Relaxed structures: P-3m1 MgO2H2(0001) on F-43m BeTe(110)

8 cells of MgO2H2(0001) on 3 of BeTe(110), with [1-100] along [001]; the film is strained by +4.5% and −4.0% in the plane and +0.5% along its normal. The learned potential PET-MAD placed the film on the substrate, for up to three pairs of terminations. DFT then relaxed up to 6 Å on each side of the interface, with the rest of the substrate held and the rest of the film rigid, and the same atoms of each slab alone.

The interface (30 Be, 64 H, 32 Mg, 64 O and 30 Te atoms), relaxed in r2SCAN+rVV10:
220
Lattice="0 5.6448 0 -11.9745 0 0 0 0 51.84" pbc="T T F"
Te -11.969 1.301 6.671
Te -7.978 1.301 6.671
Te -3.986 1.301 6.671
Be -9.974 2.413 7.312
Be -5.982 2.413 7.312
Be -1.991 2.413 7.312
Be -11.972 0.013 8.753
Be -7.981 0.013 8.753
Be -3.989 0.013 8.753
Te -9.976 4.237 8.835
Te -5.985 4.237 8.835
Te -1.993 4.237 8.835
Te -11.973 1.399 10.8
Te -7.981 1.399 10.8
Te -3.99 1.399 10.8
Be -9.977 2.812 10.826
Be -5.985 2.812 10.826
Be -1.994 2.812 10.826
Be -7.983 0 12.796
Be -3.992 0 12.796
Be 0 0 12.796
Te -9.979 4.234 12.796
Te -5.987 4.234 12.796
Te -1.996 4.234 12.796
Te -7.983 1.411 14.792
Te -3.992 1.411 14.792
Te 0 1.411 14.792
Be -9.979 2.822 14.792
Be -5.987 2.822 14.792
Be -1.996 2.822 14.792
Be -7.983 0 16.788
Be -3.992 0 16.788
Be 0 0 16.788
Te -9.979 4.234 16.788
Te -5.987 4.234 16.788
Te -1.996 4.234 16.788
Te -7.983 1.411 18.784
Te -3.992 1.411 18.784
Te 0 1.411 18.784
Be -9.979 2.822 18.784
Be -5.987 2.822 18.784
Be -1.996 2.822 18.784
Te -9.979 4.229 20.782
Te -5.989 4.229 20.782
Te -1.997 4.23 20.782
Be -7.985 5.644 20.762
Be -3.993 5.644 20.762
Be -0.001 5.644 20.762
Te -7.986 1.424 22.763
Te -3.994 1.43 22.759
Te -0.003 1.43 22.76
Be -9.98 2.84 22.816
Be -5.992 2.841 22.816
Be -1.998 2.845 22.82
Be -11.972 5.268 24.291
Be -7.987 5.264 24.302
Be -4 5.268 24.29
Te -9.982 4.13 24.9
Te -5.99 4.132 24.899
Te -1.999 4.15 24.897
H -9.539 0.137 27.33
H -6.491 0.136 27.331
H -3.487 0.115 27.336
H -0.579 0.114 27.336
H -10.982 2.923 27.338
H -8.018 2.947 27.322
H -5.05 2.917 27.339
H -2.026 2.893 27.357
O -9.514 0.069 28.284
O -6.517 0.069 28.284
O -3.522 0.058 28.29
O -0.535 0.058 28.29
O -11.013 2.876 28.293
O -8.016 2.888 28.277
O -5.019 2.874 28.295
O -2.028 2.862 28.313
Mg -11.01 1.029 29.32
Mg -8.016 1.034 29.309
Mg -5.021 1.028 29.323
Mg -2.029 1.022 29.342
Mg -6.518 3.849 29.312
Mg -3.524 3.84 29.318
Mg -0.533 3.841 29.319
Mg -9.514 3.85 29.313
O -8.016 4.812 30.349
O -9.509 1.988 30.359
O -6.523 1.988 30.36
O -3.53 1.979 30.375
O -0.527 1.979 30.374
O -11.01 4.808 30.355
O -5.021 4.807 30.356
O -2.029 4.801 30.366
H -9.497 1.946 31.319
H -6.538 1.947 31.32
H -0.503 1.947 31.334
H -3.545 1.952 31.335
H -2.033 4.749 31.326
H -11.021 4.777 31.316
H -8.014 4.785 31.31
H -5.01 4.771 31.317
H -9.518 0.119 31.95
H -6.508 0.119 31.95
H -0.547 0.123 31.95
H -5.037 2.944 31.95
H -2.023 2.925 31.949
H -3.515 0.127 31.95
H -10.993 2.949 31.95
H -8.017 2.955 31.95
O -9.512 0.088 32.91
O -6.519 0.088 32.91
O -3.525 0.088 32.91
O -0.531 0.088 32.91
O -11.009 2.91 32.91
O -8.015 2.91 32.91
O -5.022 2.91 32.91
O -2.028 2.91 32.91
Mg -11.009 1.046 33.948
Mg -8.015 1.046 33.948
Mg -5.022 1.046 33.948
Mg -2.028 1.046 33.948
Mg -9.512 3.869 33.948
Mg -6.518 3.869 33.948
Mg -3.525 3.869 33.948
Mg -0.531 3.869 33.948
O -9.512 2.005 34.986
O -6.518 2.005 34.986
O -3.525 2.005 34.986
O -0.531 2.005 34.986
O -11.009 4.827 34.986
O -8.015 4.827 34.986
O -5.022 4.827 34.986
O -2.028 4.827 34.986
H -9.511 1.972 35.95
H -6.517 1.972 35.95
H -3.524 1.972 35.95
H -0.53 1.972 35.95
H -11.008 4.794 35.95
H -8.014 4.794 35.95
H -5.021 4.794 35.95
H -2.027 4.794 35.95
H -9.511 0.121 36.542
H -6.518 0.121 36.542
H -3.524 0.121 36.542
H -0.53 0.121 36.542
H -11.008 2.944 36.542
H -8.014 2.944 36.542
H -5.021 2.944 36.542
H -2.027 2.944 36.542
O -9.512 0.088 37.506
O -6.519 0.088 37.506
O -3.525 0.088 37.506
O -0.531 0.088 37.506
O -11.009 2.91 37.506
O -8.015 2.91 37.506
O -5.022 2.91 37.506
O -2.028 2.91 37.506
Mg -11.009 1.046 38.544
Mg -8.015 1.046 38.544
Mg -5.022 1.046 38.544
Mg -2.028 1.046 38.544
Mg -9.512 3.869 38.544
Mg -6.518 3.869 38.544
Mg -3.525 3.869 38.544
Mg -0.531 3.869 38.544
O -9.512 2.005 39.581
O -6.518 2.005 39.581
O -3.525 2.005 39.581
O -0.531 2.005 39.581
O -11.009 4.827 39.581
O -8.015 4.827 39.581
O -5.022 4.827 39.581
O -2.028 4.827 39.581
H -9.511 1.972 40.546
H -6.517 1.972 40.546
H -3.524 1.972 40.546
H -0.53 1.972 40.546
H -11.008 4.794 40.546
H -8.014 4.794 40.546
H -5.021 4.794 40.546
H -2.027 4.794 40.546
H -9.51 0.136 41.184
H -6.516 0.136 41.184
H -3.522 0.136 41.184
H -0.529 0.136 41.184
H -11.006 2.958 41.184
H -8.013 2.958 41.184
H -5.019 2.958 41.184
H -2.026 2.958 41.184
O -9.506 0.087 42.142
O -6.512 0.087 42.142
O -3.518 0.087 42.142
O -0.525 0.087 42.142
O -11.003 2.909 42.142
O -8.009 2.909 42.142
O -5.015 2.909 42.142
O -2.022 2.909 42.142
Mg -11.005 1.048 43.187
Mg -8.011 1.048 43.187
Mg -5.017 1.048 43.187
Mg -2.024 1.048 43.187
Mg -9.508 3.87 43.187
Mg -6.514 3.87 43.187
Mg -3.521 3.87 43.187
Mg -0.527 3.87 43.187
O -9.508 2.017 44.211
O -6.514 2.017 44.211
O -3.52 2.017 44.211
O -0.527 2.017 44.211
O -11.004 4.839 44.211
O -8.011 4.839 44.211
O -5.017 4.839 44.211
O -2.023 4.839 44.211
H -9.501 1.966 45.165
H -6.508 1.966 45.165
H -3.514 1.966 45.165
H -0.521 1.966 45.165
H -10.998 4.789 45.165
H -8.005 4.789 45.165
H -5.011 4.789 45.165
H -2.017 4.789 45.165

The strained slab of P-3m1 MgO2H2(0001) alone (64 H, 32 Mg and 64 O atoms), relaxed in r2SCAN+rVV10:
160
Lattice="0 5.6448 0 -11.9745 0 0 0 0 32" pbc="T T F"
H -9.512 0.122 7.08
H -6.518 0.122 7.08
H -3.524 0.122 7.08
H -0.531 0.122 7.08
H -11.008 2.944 7.08
H -8.015 2.944 7.08
H -5.021 2.944 7.08
H -2.027 2.944 7.08
O -9.514 0.075 8.035
O -6.52 0.075 8.035
O -3.526 0.075 8.035
O -0.533 0.075 8.035
O -11.01 2.898 8.035
O -8.017 2.898 8.035
O -5.023 2.898 8.035
O -2.03 2.898 8.035
Mg -11.01 1.042 9.066
Mg -8.017 1.042 9.066
Mg -5.023 1.042 9.066
Mg -2.03 1.042 9.066
Mg -9.514 3.864 9.066
Mg -6.52 3.864 9.066
Mg -3.526 3.864 9.066
Mg -0.533 3.864 9.066
O -9.514 2 10.108
O -6.52 2 10.108
O -3.526 2 10.108
O -0.533 2 10.108
O -11.01 4.822 10.108
O -8.017 4.822 10.108
O -5.023 4.822 10.108
O -2.029 4.822 10.108
H -9.513 1.961 11.068
H -6.519 1.961 11.068
H -3.525 1.961 11.068
H -0.532 1.961 11.068
H -11.01 4.783 11.068
H -8.016 4.783 11.068
H -5.022 4.783 11.068
H -2.029 4.783 11.068
H -9.512 0.128 11.703
H -6.519 0.128 11.703
H -3.525 0.128 11.703
H -0.531 0.128 11.703
H -11.009 2.951 11.703
H -8.016 2.951 11.703
H -5.022 2.951 11.703
H -2.028 2.951 11.703
O -9.513 0.091 12.663
O -6.519 0.091 12.663
O -3.525 0.091 12.663
O -0.532 0.091 12.663
O -11.01 2.914 12.663
O -8.016 2.914 12.663
O -5.022 2.914 12.663
O -2.029 2.914 12.663
Mg -11.009 1.05 13.701
Mg -8.016 1.05 13.701
Mg -5.022 1.05 13.701
Mg -2.029 1.05 13.701
Mg -9.513 3.872 13.701
Mg -6.519 3.872 13.701
Mg -3.525 3.872 13.701
Mg -0.532 3.872 13.701
O -9.513 2.008 14.739
O -6.519 2.008 14.739
O -3.525 2.008 14.739
O -0.532 2.008 14.739
O -11.009 4.831 14.739
O -8.016 4.831 14.739
O -5.022 4.831 14.739
O -2.029 4.831 14.739
H -9.512 1.975 15.703
H -6.518 1.975 15.703
H -3.524 1.975 15.703
H -0.531 1.975 15.703
H -11.008 4.798 15.703
H -8.015 4.798 15.703
H -5.021 4.798 15.703
H -2.027 4.798 15.703
H -9.512 0.125 16.295
H -6.518 0.125 16.295
H -3.525 0.125 16.295
H -0.531 0.125 16.295
H -11.009 2.947 16.295
H -8.015 2.947 16.295
H -5.021 2.947 16.295
H -2.028 2.947 16.295
O -9.513 0.091 17.259
O -6.519 0.091 17.259
O -3.525 0.091 17.259
O -0.532 0.091 17.259
O -11.01 2.914 17.259
O -8.016 2.914 17.259
O -5.022 2.914 17.259
O -2.029 2.914 17.259
Mg -11.009 1.05 18.297
Mg -8.016 1.05 18.297
Mg -5.022 1.05 18.297
Mg -2.029 1.05 18.297
Mg -9.513 3.872 18.297
Mg -6.519 3.872 18.297
Mg -3.525 3.872 18.297
Mg -0.532 3.872 18.297
O -9.513 2.008 19.335
O -6.519 2.008 19.335
O -3.525 2.008 19.335
O -0.532 2.008 19.335
O -11.009 4.831 19.335
O -8.016 4.831 19.335
O -5.022 4.831 19.335
O -2.029 4.831 19.335
H -9.512 1.975 20.299
H -6.518 1.975 20.299
H -3.524 1.975 20.299
H -0.531 1.975 20.299
H -11.008 4.798 20.299
H -8.015 4.798 20.299
H -5.021 4.798 20.299
H -2.027 4.798 20.299
H -9.51 0.14 20.938
H -6.517 0.14 20.938
H -3.523 0.14 20.938
H -0.529 0.14 20.938
H -11.007 2.962 20.938
H -8.013 2.962 20.938
H -5.02 2.962 20.938
H -2.026 2.962 20.938
O -9.506 0.09 21.895
O -6.513 0.09 21.895
O -3.519 0.09 21.895
O -0.525 0.09 21.895
O -11.003 2.913 21.895
O -8.009 2.913 21.895
O -5.016 2.913 21.895
O -2.022 2.913 21.895
Mg -11.005 1.052 22.941
Mg -8.011 1.052 22.941
Mg -5.018 1.052 22.941
Mg -2.024 1.052 22.941
Mg -9.508 3.874 22.941
Mg -6.515 3.874 22.941
Mg -3.521 3.874 22.941
Mg -0.527 3.874 22.941
O -9.508 2.02 23.965
O -6.514 2.02 23.965
O -3.521 2.02 23.965
O -0.527 2.02 23.965
O -11.005 4.843 23.965
O -8.011 4.843 23.965
O -5.018 4.843 23.965
O -2.024 4.843 23.965
H -9.502 1.97 24.918
H -6.508 1.97 24.918
H -3.515 1.97 24.918
H -0.521 1.97 24.918
H -10.999 4.792 24.918
H -8.005 4.792 24.918
H -5.011 4.792 24.918
H -2.018 4.792 24.918
